Relaxed structures from a DFT study of an O vacancy holding one H in amorphous Ga-Zn oxide (Ga:Zn = 1:1)

They can include metastable forms and reference structures, such as a clean host or a free molecule. Learned potentials proposed many of the starting structures, and made any amorphous part.

A periodic cell (Ga36HO89Zn36, charge -1), relaxed in HSE06:
162
Lattice="12.6413 0 0 0 12.6413 0 0 0 12.6413" pbc="T T T"
O 11.325 1.438 0.047
Zn 2.69 6.439 0.049
O 7.953 12.046 0.158
Ga 10.467 2.969 0.328
O 3.979 2.806 0.549
Zn 8.822 7.856 0.474
Ga 4.678 10.306 0.519
O 11.454 4.518 0.633
O 8.908 5.645 0.983
Ga 11.539 9.324 1.101
Zn 12.203 0.256 1.235
Zn 7.639 1.052 1.151
O 6.413 4.5 1.15
Zn 2.603 1.26 1.268
H 4.558 8.784 1.251
O 11.015 11.189 1.322
O 2.265 7.701 1.371
O 10.85 7.61 1.517
O 1.312 12.347 1.507
O 9.098 2.768 1.595
Zn 7.344 10.896 1.647
Ga 5.344 3.091 1.693
Zn 6.27 8.103 1.749
Ga 10.894 5.842 1.934
O 7.98 9.06 1.87
O 5.438 11.337 1.941
Ga 8.055 4.397 2.086
O 0.315 9.452 2.429
O 6.657 2.022 2.502
O 1.505 2.576 2.476
Ga 1.47 10.934 2.598
O 0.014 5.732 2.729
Zn 3.557 8.405 2.842
O 8.413 12.131 2.801
Zn 0.886 7.505 2.947
Ga 10.2 11.74 2.933
O 3.621 0.873 2.991
O 3.166 10.387 2.972
O 11.26 0.629 3.073
Ga 0.696 4.09 3.147
Zn 10.123 2.208 3.158
O 9.891 4.879 3.214
O 4.493 3.494 3.373
O 5.369 7.748 3.353
Ga 4.331 11.871 3.368
Zn 8.97 8.946 3.563
O 7.23 4.825 3.698
Ga 2.901 2.478 3.769
O 10.42 10.221 3.86
O 11.861 3.175 4.036
Ga 7.013 1.664 4.238
O 2.471 7.411 4.221
O 0.809 11.528 4.319
O 2.108 4.268 4.356
O 9.653 7.409 4.445
Zn 12.199 9.992 4.447
Zn 12.578 1.273 4.488
O 8.856 1.766 4.549
Zn 7.576 11.428 4.481
Ga 5.672 4.3 4.567
O 7.383 9.579 4.589
O 6.145 0.078 4.692
Zn 8.456 5.91 4.692
Ga 10.791 4.481 4.776
Ga 2.967 5.782 4.934
Ga 6.197 8.255 4.9
O 12.62 8.254 5.093
O 1.97 1.495 5.204
O 3.797 11.664 5.293
O 6.38 2.853 5.501
O 4.716 5.555 5.485
Ga 2.034 12.234 5.491
O 11.642 5.802 5.673
Ga 10.959 7.619 5.679
O 9.016 11.76 5.727
O 7.213 6.936 5.814
Ga 9.667 0.821 5.925
O 9.346 4.368 6.015
O 11.473 0.93 6.057
Zn 1.649 8.14 6.119
Zn 5.197 0.073 6.345
O 5.078 8.453 6.325
O 2.146 6.154 6.591
Zn 4.144 10.042 6.589
O 10.805 9.393 6.722
Zn 7.812 3.102 6.84
O 2.32 9.704 7.022
Ga 9.295 10.468 6.965
Zn 0.298 5.827 7.1
Zn 5.44 6.667 7.106
Zn 2.55 1.977 7.165
O 1.379 12.381 7.199
O 9.926 6.957 7.285
Ga 8.18 7.517 7.313
O 8.828 1.546 7.369
O 3.559 3.615 7.39
Ga 10.219 5.146 7.495
O 7.987 9.3 7.596
Zn 12.382 1.011 7.725
O 4.317 1.021 7.77
O 5.32 11.126 7.83
O 11.848 4.418 7.951
Ga 3.002 5.199 7.977
O 0.258 7.55 8.073
O 6.67 3.595 8.338
Ga 11.748 8.957 8.268
Ga 1.682 10.902 8.265
O 1.084 2.191 8.382
O 7.062 6.6 8.433
O 9.45 11.513 8.451
Zn 4.912 2.865 8.584
O 4.236 6.343 8.634
Zn 6.43 9.737 8.729
Ga 9.31 0.634 8.909
O 9.256 4.551 8.939
O 0.143 10.31 8.967
Ga 4.461 12.275 9.03
Ga 0.504 3.705 9.113
O 10.997 1.429 9.234
Ga 7.448 5 9.163
O 1.638 5.142 9.209
O 2.873 11.499 9.583
O 10.66 8.842 9.723
Zn 10.461 3.27 9.788
Zn 1.011 6.987 9.808
O 5.358 8.602 10.05
Zn 9.367 10.281 10.003
O 8.167 1.079 10.218
Ga 4.148 7.239 10.24
O 4.321 2.882 10.426
O 7.441 10.275 10.439
O 5.355 0.105 10.513
O 12.22 3.597 10.683
Zn 12.208 10.612 10.831
Zn 11.686 0.674 10.929
O 2.46 7.728 10.863
O 10.54 11.659 10.894
O 7.271 4.795 11.002
Zn 7.154 12.242 11.014
Zn 7.562 2.681 11.109
O 12.277 6.566 11.143
O 0.61 12.205 11.224
O 9.442 6.885 11.318
Ga 10.981 7.918 11.305
Ga 2.366 11.892 11.416
O 9.453 3.49 11.52
O 4.324 5.948 11.642
Ga 6.25 9.261 11.555
Ga 4.74 1.56 11.661
Zn 3.395 4.011 11.65
Ga 8.93 5.267 11.793
Ga 0.019 4.925 11.895
O 12.56 9.156 12.129
O 3.242 0.617 12.179
O 1.77 4.806 12.331
O 6.429 1.867 12.415
Zn 6.096 5.76 12.352
O 10.018 9.261 12.383
O 2.953 10.457 12.45
O 6.765 7.638 12.54
Zn 1.82 8.889 12.451
Zn 9.676 11.26 12.53

A periodic cell (Ga36HO89Zn36, charge +1), relaxed in r2SCAN:
162
Lattice="12.6413 0 0 0 12.6413 0 0 0 12.6413" pbc="T T T"
O 7.888 11.831 0.041
O 11.308 1.473 0.111
Zn 2.731 6.309 0.06
Zn 8.598 7.843 0.245
H 7.314 11.056 0.154
Ga 10.473 3.023 0.39
O 3.923 2.615 0.519
O 11.428 4.622 0.609
Ga 4.381 10.884 0.617
O 8.878 5.79 0.933
O 6.417 4.446 1.075
Ga 11.673 9.353 1.136
Zn 12.239 0.311 1.287
O 2.459 7.684 1.261
O 11.08 11.195 1.334
Zn 7.115 0.482 1.391
Zn 2.693 1.22 1.361
O 1.375 12.401 1.425
Ga 5.377 2.998 1.615
O 9.188 2.984 1.711
Zn 6.347 7.65 1.784
O 5.683 11.66 1.913
Ga 8.069 4.492 2.049
Ga 10.959 5.895 1.952
O 11.061 7.748 1.981
O 8.01 8.71 2.003
O 0.504 9.485 2.386
Zn 7.106 10.345 2.405
O 6.685 1.984 2.512
O 3.482 10.487 2.511
Ga 1.661 10.962 2.481
O 1.464 2.516 2.558
O 0.077 5.735 2.707
Zn 3.461 8.362 2.763
O 8.366 11.916 2.784
Ga 10.196 11.719 2.945
O 11.269 0.609 3.109
O 3.667 0.866 3.084
Zn 9.609 8.615 3.123
Zn 10.129 2.186 3.156
Ga 0.704 4.09 3.16
Zn 0.692 7.547 3.2
O 5.229 7.687 3.216
O 4.503 3.511 3.274
O 9.857 5.17 3.273
Ga 4.603 11.97 3.5
O 7.183 4.993 3.602
Ga 2.932 2.512 3.8
O 10.515 10.192 3.843
O 11.793 3.24 4.023
O 2.425 7.477 4.219
O 1.027 11.467 4.216
Ga 7.023 1.74 4.264
O 6.455 10.019 4.255
O 2.123 4.287 4.36
Zn 12.32 10.083 4.404
Zn 12.612 1.395 4.489
O 8.864 1.7 4.529
Ga 5.656 4.367 4.469
Zn 8.412 6.055 4.63
O 6.149 0.142 4.717
O 9.493 7.659 4.736
Zn 7.623 11.446 4.682
Ga 10.742 4.565 4.781
Ga 5.987 8.329 4.798
Ga 2.943 5.838 4.914
O 12.615 8.313 5.079
O 1.968 1.532 5.22
O 3.828 11.619 5.269
O 4.688 5.571 5.432
O 6.41 2.977 5.458
Ga 2.087 12.278 5.465
O 11.634 5.897 5.633
O 7.1 7.095 5.693
Ga 10.961 7.713 5.791
O 9.107 11.724 5.763
Ga 9.703 0.837 5.927
O 11.508 0.933 6.044
O 9.298 4.434 6.017
Zn 1.631 8.162 6.204
O 4.845 8.366 6.213
Zn 5.21 0.039 6.375
O 2.126 6.168 6.585
Zn 4.131 10.034 6.602
Zn 7.801 3.162 6.841
O 10.85 9.46 6.811
Zn 5.409 6.656 7.034
Zn 0.282 5.811 7.053
O 2.305 9.724 7.075
Ga 9.315 10.467 7.069
Zn 2.533 1.967 7.186
Ga 8.148 7.538 7.198
O 1.391 12.399 7.168
O 8.805 1.565 7.341
O 3.563 3.586 7.401
O 9.905 6.997 7.36
Ga 10.174 5.177 7.529
O 7.906 9.327 7.51
Zn 12.392 1.009 7.724
O 4.302 0.996 7.752
O 5.321 11.08 7.84
O 11.824 4.434 7.91
Ga 2.989 5.176 7.953
O 0.235 7.575 8.036
O 6.627 3.556 8.343
O 7.049 6.559 8.31
Ga 11.777 9.007 8.35
Ga 1.677 10.95 8.28
O 1.072 2.176 8.412
O 9.281 11.538 8.547
Zn 4.889 2.816 8.616
O 4.249 6.31 8.59
Zn 6.413 9.68 8.79
Ga 9.286 0.699 8.896
O 9.223 4.526 8.957
O 0.154 10.374 9.044
Ga 4.447 12.256 9.011
Ga 0.457 3.702 9.091
Ga 7.401 4.981 9.138
O 10.989 1.421 9.241
O 1.625 5.117 9.201
O 2.848 11.565 9.62
Zn 0.976 6.95 9.745
Zn 10.415 3.256 9.813
O 10.633 8.909 9.768
O 5.249 8.614 10.097
Zn 9.313 10.3 10.076
Ga 4.098 7.176 10.195
O 8.216 1.125 10.283
O 5.427 0.089 10.436
O 4.19 2.647 10.442
O 7.354 10.206 10.526
O 12.175 3.599 10.673
O 2.415 7.646 10.797
Zn 7.227 12.206 10.767
Zn 12.247 10.687 10.896
Zn 11.617 0.722 10.98
O 7.257 4.772 10.988
O 10.529 11.64 10.981
O 12.259 6.573 11.131
O 9.394 6.909 11.22
Zn 7.596 2.636 11.328
Ga 10.972 7.927 11.294
O 0.617 12.341 11.268
O 4.27 5.801 11.537
Ga 2.329 11.855 11.457
O 9.437 3.492 11.569
Zn 3.298 3.872 11.572
Ga 4.785 1.406 11.697
Ga 5.948 9.302 11.675
Ga 8.926 5.28 11.751
Ga 0.015 4.928 11.868
O 12.537 9.138 12.108
O 1.755 4.716 12.335
Zn 6.016 5.655 12.26
Zn 1.794 8.727 12.362
O 2.782 10.341 12.395
O 3.702 0.039 12.492
O 6.411 1.741 12.544
O 6.571 7.617 12.535
O 10.027 9.131 12.55
Zn 9.713 11.132 12.609

A periodic cell (Ga36HO89Zn36, charge +1), relaxed in HSE06:
162
Lattice="12.6413 0 0 0 12.6413 0 0 0 12.6413" pbc="T T T"
Zn 2.735 6.313 0.027
O 11.324 1.492 0.118
H 7.306 11.046 0.143
O 7.885 11.813 0.052
Zn 8.606 7.841 0.24
Ga 10.476 3.034 0.392
O 3.937 2.614 0.526
O 11.426 4.633 0.605
Ga 4.375 10.891 0.625
O 8.863 5.783 0.929
O 6.411 4.442 1.073
Ga 11.683 9.351 1.133
O 2.486 7.687 1.235
Zn 12.229 0.315 1.303
O 11.076 11.188 1.341
Zn 7.093 0.479 1.386
Zn 2.689 1.217 1.362
O 1.365 12.399 1.433
Ga 5.368 3.011 1.632
O 9.198 2.993 1.715
Zn 6.376 7.652 1.794
O 5.673 11.664 1.921
Ga 8.063 4.489 2.041
Ga 10.968 5.895 1.957
O 11.065 7.745 1.97
O 8.021 8.721 1.993
O 0.506 9.484 2.386
Zn 7.109 10.352 2.412
O 6.678 1.99 2.509
O 1.476 2.538 2.546
O 3.477 10.5 2.5
Ga 1.657 10.963 2.485
O 0.076 5.73 2.716
Zn 3.464 8.342 2.753
O 8.37 11.92 2.785
Ga 10.194 11.716 2.945
O 11.257 0.609 3.116
O 3.663 0.878 3.087
Zn 9.617 8.611 3.122
Zn 10.115 2.185 3.17
Ga 0.707 4.091 3.168
Zn 0.682 7.544 3.222
O 5.242 7.709 3.213
O 4.503 3.513 3.285
O 9.869 5.167 3.268
Ga 4.591 11.984 3.494
O 7.181 5.001 3.59
Ga 2.924 2.517 3.796
O 10.514 10.197 3.843
O 11.797 3.247 4.028
O 2.423 7.464 4.208
O 1.033 11.456 4.219
Ga 7.015 1.743 4.258
O 6.49 10.012 4.261
O 2.127 4.286 4.36
Zn 12.318 10.079 4.399
Zn 12.591 1.407 4.514
O 8.852 1.684 4.536
Ga 5.66 4.375 4.466
Zn 8.416 6.04 4.642
O 6.141 0.151 4.717
O 9.507 7.64 4.722
Zn 7.624 11.468 4.673
Ga 10.754 4.579 4.777
Ga 6 8.334 4.796
Ga 2.941 5.837 4.913
O 12.61 8.314 5.089
O 1.961 1.53 5.215
O 3.822 11.623 5.26
O 6.424 2.99 5.445
O 4.685 5.572 5.425
Ga 2.084 12.28 5.461
O 11.634 5.899 5.649
O 7.113 7.103 5.692
Ga 10.954 7.709 5.794
O 9.098 11.718 5.777
Ga 9.691 0.826 5.934
O 9.306 4.434 6.003
O 11.49 0.934 6.056
Zn 1.618 8.158 6.22
O 4.866 8.377 6.212
Zn 5.202 0.024 6.377
O 2.119 6.165 6.577
Zn 4.126 10.029 6.602
Zn 7.794 3.146 6.85
O 10.838 9.446 6.82
Zn 5.405 6.662 7.029
Zn 0.275 5.815 7.076
O 2.306 9.721 7.081
Ga 9.312 10.46 7.074
Zn 2.532 1.977 7.184
Ga 8.14 7.536 7.207
O 1.384 12.389 7.159
O 8.802 1.553 7.348
O 3.559 3.593 7.416
O 9.892 6.987 7.352
Ga 10.168 5.172 7.518
O 7.912 9.321 7.53
O 4.297 0.995 7.749
Zn 12.385 1 7.734
O 5.312 11.084 7.841
O 11.809 4.428 7.914
Ga 2.984 5.186 7.945
O 0.235 7.582 8.043
O 6.623 3.556 8.347
O 7.044 6.546 8.303
Ga 1.674 10.949 8.275
O 1.062 2.184 8.394
Ga 11.775 9.007 8.351
O 9.296 11.533 8.546
Zn 4.883 2.815 8.624
O 4.233 6.325 8.581
Zn 6.413 9.693 8.801
Ga 9.29 0.689 8.9
O 9.216 4.516 8.94
O 0.153 10.372 9.034
Ga 4.44 12.262 9.007
Ga 0.45 3.702 9.083
Ga 7.403 4.976 9.135
O 1.603 5.125 9.166
O 10.983 1.417 9.252
O 2.842 11.572 9.607
Zn 10.417 3.262 9.809
Zn 0.978 6.95 9.753
O 10.642 8.905 9.772
O 5.252 8.611 10.106
Zn 9.317 10.296 10.072
Ga 4.105 7.175 10.191
O 8.212 1.116 10.273
O 5.412 0.08 10.437
O 4.188 2.638 10.451
O 7.354 10.21 10.534
O 12.177 3.613 10.665
O 2.426 7.636 10.801
Zn 7.213 12.214 10.787
Zn 12.246 10.687 10.889
Zn 11.618 0.716 10.995
O 7.269 4.774 10.982
O 10.526 11.635 10.989
O 12.267 6.58 11.142
O 9.411 6.899 11.228
Zn 7.607 2.626 11.325
Ga 10.978 7.925 11.296
O 0.625 12.335 11.254
Ga 2.336 11.859 11.444
O 4.284 5.797 11.523
O 9.442 3.495 11.571
Zn 3.31 3.866 11.593
Ga 4.786 1.402 11.699
Ga 5.953 9.296 11.679
Ga 8.927 5.278 11.755
Ga 0.015 4.93 11.867
O 12.544 9.145 12.11
O 1.753 4.719 12.321
Zn 6.027 5.657 12.251
Zn 1.807 8.742 12.359
O 2.802 10.348 12.371
O 3.693 0.046 12.488
O 6.42 1.719 12.526
O 6.575 7.617 12.537
O 10.04 9.125 12.546
Zn 9.714 11.121 12.615

A periodic cell (Ga36HO89Zn36, charge +1), relaxed in r2SCAN:
162
Lattice="12.6413 0 0 0 12.6413 0 0 0 12.6413" pbc="T T T"
Zn 2.785 6.258 0.021
Zn 9.636 11.198 0.034
O 11.349 1.502 0.148
Zn 8.635 7.861 0.26
O 7.834 11.703 0.272
Ga 10.476 3.034 0.408
O 3.924 2.536 0.536
O 11.426 4.637 0.617
Ga 4.508 10.874 0.671
O 8.883 5.793 0.945
O 6.433 4.434 1.087
Ga 11.633 9.378 1.137
O 2.439 7.602 1.242
Zn 12.273 0.313 1.305
Zn 7.242 0.553 1.344
Zn 2.692 1.174 1.406
O 11.084 11.217 1.355
O 1.399 12.323 1.354
Ga 5.407 2.967 1.602
O 9.206 2.979 1.744
Zn 6.402 7.789 1.837
Ga 10.941 5.914 1.958
O 11.035 7.765 1.986
O 8.065 8.792 1.981
Zn 7.305 10.576 2.036
O 5.666 11.762 1.958
Ga 8.081 4.494 2.069
O 3.443 10.334 2.239
O 0.496 9.456 2.365
O 6.708 1.966 2.532
O 1.482 2.535 2.526
Ga 1.686 10.91 2.456
O 0.061 5.743 2.711
Zn 3.477 8.322 2.712
O 8.465 12.015 2.885
Ga 10.274 11.749 2.993
O 11.362 0.631 3.149
O 3.635 0.846 3.146
Ga 0.702 4.097 3.146
Zn 10.176 2.18 3.177
Zn 0.684 7.542 3.211
O 5.225 7.632 3.209
Zn 9.607 8.662 3.154
O 4.522 3.494 3.263
O 9.853 5.182 3.287
O 7.196 4.981 3.624
Ga 4.795 12.111 3.577
Ga 2.929 2.542 3.794
O 10.561 10.212 3.887
O 11.809 3.263 4.053
O 6.447 10.035 4.098
O 2.431 7.484 4.198
O 1.135 11.395 4.202
Ga 7.103 1.755 4.279
O 2.131 4.308 4.331
Zn 12.37 10.075 4.413
Ga 5.663 4.353 4.47
Zn 12.61 1.444 4.584
O 8.929 1.756 4.585
Zn 8.401 6.082 4.635
Zn 7.675 11.333 4.623
O 9.495 7.679 4.75
Ga 5.984 8.389 4.748
O 6.241 0.16 4.766
Ga 10.735 4.582 4.798
Ga 2.953 5.853 4.899
O 12.633 8.31 5.103
O 1.947 1.568 5.201
O 3.912 11.64 5.251
O 4.681 5.537 5.449
Ga 2.171 12.321 5.391
O 6.433 2.975 5.468
O 11.625 5.915 5.653
O 7.088 7.143 5.678
Ga 10.962 7.734 5.81
O 9.062 11.718 5.814
Ga 9.675 0.817 5.985
O 9.297 4.446 6.041
O 11.489 0.905 6.102
Zn 1.67 8.179 6.2
O 4.822 8.385 6.155
Zn 5.303 0.035 6.425
O 2.135 6.173 6.577
Zn 4.159 10.058 6.603
O 10.856 9.47 6.828
Zn 7.803 3.168 6.87
Zn 5.405 6.69 6.994
Zn 0.289 5.84 7.058
O 2.332 9.743 7.079
Ga 9.316 10.469 7.115
O 1.517 12.475 7.122
Ga 8.139 7.552 7.191
Zn 2.521 1.88 7.259
O 8.762 1.543 7.397
O 3.522 3.539 7.447
O 9.897 7.015 7.372
Ga 10.179 5.198 7.541
O 7.902 9.332 7.539
O 4.38 0.995 7.787
Zn 12.325 1.061 7.783
O 11.832 4.45 7.912
Ga 3.001 5.17 7.938
O 5.359 11.072 7.862
O 0.259 7.599 8.058
Ga 1.705 11.015 8.233
O 7.035 6.571 8.3
O 6.634 3.556 8.386
Ga 11.817 9.048 8.352
O 1.044 2.16 8.47
Zn 4.894 2.815 8.636
O 4.255 6.325 8.568
O 9.311 11.519 8.603
Zn 6.442 9.694 8.849
Ga 9.219 0.673 8.966
O 9.222 4.549 8.969
O 0.174 10.456 9.008
Ga 4.529 12.264 9.046
Ga 0.458 3.724 9.102
Ga 7.398 5.007 9.149
O 1.636 5.129 9.193
O 10.928 1.43 9.285
O 2.876 11.625 9.588
Zn 10.4 3.271 9.826
Zn 1.004 6.957 9.751
O 10.694 8.948 9.789
Ga 4.135 7.149 10.197
O 5.187 8.675 10.168
Zn 9.326 10.3 10.151
O 8.175 1.056 10.381
O 5.459 0.009 10.53
O 4.168 2.561 10.457
O 7.372 10.154 10.581
O 12.159 3.638 10.675
O 2.452 7.638 10.814
Zn 12.234 10.711 10.875
Zn 11.569 0.734 11.019
O 7.262 4.802 11.001
O 10.526 11.65 11.05
Zn 7.241 12.141 11.095
O 12.321 6.615 11.189
O 9.428 6.908 11.228
H 3.223 9.778 11.171
O 0.606 12.377 11.245
Zn 7.584 2.647 11.309
Ga 10.993 7.939 11.303
Ga 2.317 11.945 11.393
O 4.315 5.762 11.518
O 9.429 3.491 11.589
Zn 3.286 3.794 11.579
Ga 4.79 1.35 11.734
Ga 6.011 9.329 11.732
Ga 8.935 5.287 11.763
Ga 0.024 4.937 11.887
O 2.8 10.182 11.951
O 12.535 9.19 12.117
O 1.77 4.679 12.322
Zn 6.043 5.686 12.311
Zn 1.672 8.603 12.442
O 10.046 9.152 12.533
O 3.686 12.572 12.519
O 6.401 1.787 12.564
O 6.594 7.654 12.57

A periodic cell (Ga36HO89Zn36, charge +1), relaxed in HSE06:
162
Lattice="12.6413 0 0 0 12.6413 0 0 0 12.6413" pbc="T T T"
Zn 9.63 11.191 0.038
O 11.355 1.517 0.155
Zn 8.644 7.861 0.253
O 7.825 11.69 0.283
Ga 10.473 3.042 0.41
O 3.935 2.531 0.543
O 11.421 4.643 0.614
Ga 4.499 10.873 0.68
O 8.875 5.783 0.941
O 6.432 4.422 1.084
Ga 11.632 9.376 1.125
O 2.418 7.583 1.236
Zn 12.258 0.316 1.319
Zn 7.226 0.542 1.349
Zn 2.68 1.179 1.407
O 11.076 11.211 1.36
O 1.387 12.334 1.38
Ga 5.401 2.972 1.617
O 9.21 2.983 1.748
Zn 6.426 7.795 1.842
Ga 10.944 5.915 1.959
O 11.024 7.762 1.959
O 8.081 8.792 1.964
O 5.643 11.753 1.988
Ga 8.078 4.493 2.062
Zn 7.301 10.572 2.061
O 3.408 10.295 2.182
O 0.481 9.457 2.364
Ga 1.681 10.903 2.449
O 6.689 1.956 2.542
O 1.496 2.569 2.51
O 0.054 5.742 2.716
Zn 3.481 8.3 2.693
O 8.47 12.025 2.883
Ga 10.272 11.748 2.992
O 3.639 0.883 3.146
Ga 0.702 4.105 3.149
O 11.352 0.629 3.16
Zn 10.172 2.184 3.19
Zn 0.698 7.54 3.2
O 5.238 7.649 3.207
Zn 9.613 8.656 3.155
O 4.522 3.51 3.269
O 9.865 5.176 3.283
O 7.197 4.99 3.611
Ga 4.814 12.19 3.591
Ga 2.92 2.566 3.788
O 10.556 10.218 3.888
O 11.815 3.27 4.057
O 6.535 10 4.096
O 2.436 7.478 4.192
O 1.157 11.373 4.201
Ga 7.111 1.772 4.283
O 2.13 4.317 4.33
Zn 12.37 10.066 4.394
Ga 5.668 4.368 4.464
Zn 12.596 1.457 4.608
O 8.928 1.751 4.595
Zn 7.691 11.356 4.622
Zn 8.411 6.059 4.653
O 9.512 7.657 4.736
Ga 6.011 8.384 4.746
O 6.251 0.178 4.781
Ga 10.75 4.597 4.793
Ga 2.953 5.856 4.901
O 12.629 8.309 5.105
O 1.94 1.568 5.184
O 3.924 11.659 5.234
O 4.679 5.541 5.445
Ga 2.178 12.326 5.373
O 6.448 2.998 5.458
O 11.627 5.915 5.673
O 7.104 7.136 5.684
Ga 10.96 7.731 5.809
O 9.066 11.72 5.833
Ga 9.669 0.816 5.997
O 9.307 4.449 6.026
O 11.477 0.917 6.119
Zn 1.659 8.178 6.199
O 4.862 8.403 6.157
Zn 5.309 0.018 6.443
O 2.134 6.173 6.572
Zn 4.156 10.057 6.594
O 10.847 9.458 6.834
Zn 7.797 3.161 6.885
Zn 5.404 6.697 6.994
Zn 0.287 5.845 7.084
O 2.335 9.744 7.074
Ga 9.316 10.464 7.122
O 1.541 12.476 7.104
Ga 8.136 7.55 7.202
Zn 2.515 1.873 7.264
O 8.758 1.535 7.407
O 9.889 7.007 7.366
O 3.509 3.538 7.464
Ga 10.176 5.196 7.529
O 7.909 9.328 7.551
O 4.386 0.996 7.794
Zn 12.295 1.076 7.805
O 11.819 4.443 7.916
Ga 2.998 5.175 7.929
O 5.351 11.075 7.866
O 0.264 7.61 8.064
Ga 1.704 11.02 8.216
O 7.033 6.572 8.306
Ga 11.82 9.053 8.348
O 6.623 3.57 8.389
O 1.031 2.164 8.467
Zn 4.887 2.816 8.645
O 4.245 6.328 8.566
O 9.317 11.515 8.605
O 9.213 4.541 8.948
Zn 6.442 9.698 8.855
Ga 9.213 0.663 8.975
O 0.172 10.466 8.987
Ga 4.523 12.268 9.047
Ga 0.452 3.726 9.098
Ga 7.399 5.01 9.15
O 1.615 5.137 9.159
O 10.911 1.428 9.303
O 2.868 11.636 9.571
Zn 10.398 3.282 9.824
Zn 1.004 6.956 9.759
O 10.709 8.946 9.789
Zn 9.331 10.29 10.149
Ga 4.138 7.144 10.197
O 5.182 8.669 10.175
O 8.156 1.045 10.373
O 4.17 2.549 10.47
O 5.44 12.632 10.54
O 7.369 10.149 10.586
O 12.155 3.65 10.666
O 2.458 7.621 10.82
Zn 12.229 10.707 10.864
Zn 11.57 0.723 11.035
O 7.271 4.805 10.997
H 3.237 9.774 11.14
O 10.519 11.647 11.056
Zn 7.225 12.136 11.109
O 12.323 6.614 11.194
O 9.443 6.896 11.234
O 0.612 12.364 11.245
Zn 7.588 2.633 11.318
Ga 10.997 7.936 11.3
Ga 2.322 11.937 11.375
O 4.321 5.76 11.516
O 9.428 3.492 11.591
Zn 3.3 3.785 11.602
Ga 4.787 1.34 11.741
Ga 6.01 9.322 11.733
Ga 8.933 5.284 11.766
Ga 0.019 4.936 11.885
O 2.811 10.177 11.912
O 12.541 9.192 12.117
O 1.763 4.673 12.304
Zn 6.05 5.686 12.306
Zn 1.687 8.619 12.44
O 10.054 9.152 12.514
O 3.67 12.567 12.518
O 6.401 1.768 12.562
Zn 2.773 6.256 12.637
O 6.594 7.653 12.57
